Relaxed crystal structures

CaF2 (Fm-3m), relaxed in PBE:
{"group": "Fm-3m", "cell": {"a": 5.512}, "sites": [["Ca", "4a", 0, 0, 0], ["F", "8c", 0.25, 0.25, 0.25]]}

YbF2 (Fm-3m), relaxed in PBE:
{"group": "Fm-3m", "cell": {"a": 5.645}, "sites": [["Yb", "4a", 0, 0, 0], ["F", "8c", 0.25, 0.25, 0.25]]}

SnF2 (Fm-3m), relaxed in PBE:
{"group": "Fm-3m", "cell": {"a": 5.898}, "sites": [["Sn", "4a", 0, 0, 0], ["F", "8c", 0.25, 0.25, 0.25]]}

GeF2 (Fm-3m), relaxed in PBE:
{"group": "Fm-3m", "cell": {"a": 5.541}, "sites": [["Ge", "4a", 0, 0, 0], ["F", "8c", 0.25, 0.25, 0.25]]}

HgF2 (Fm-3m), relaxed in PBE:
{"group": "Fm-3m", "cell": {"a": 5.644}, "sites": [["Hg", "4a", 0, 0, 0], ["F", "8c", 0.25, 0.25, 0.25]]}

MgCl2 (Fm-3m), relaxed in PBE:
{"group": "Fm-3m", "cell": {"a": 6.372}, "sites": [["Mg", "4a", 0, 0, 0], ["Cl", "8c", 0.25, 0.25, 0.25]]}

Sr3CaF8 (Pm-3m), relaxed in PBE:
{"group": "Pm-3m", "cell": {"a": 5.773}, "sites": [["Ca", "1a", 0, 0, 0], ["Sr", "3c", 0, 0.5, 0.5], ["F", "8g", 0.2441, 0.2441, 0.2441]]}
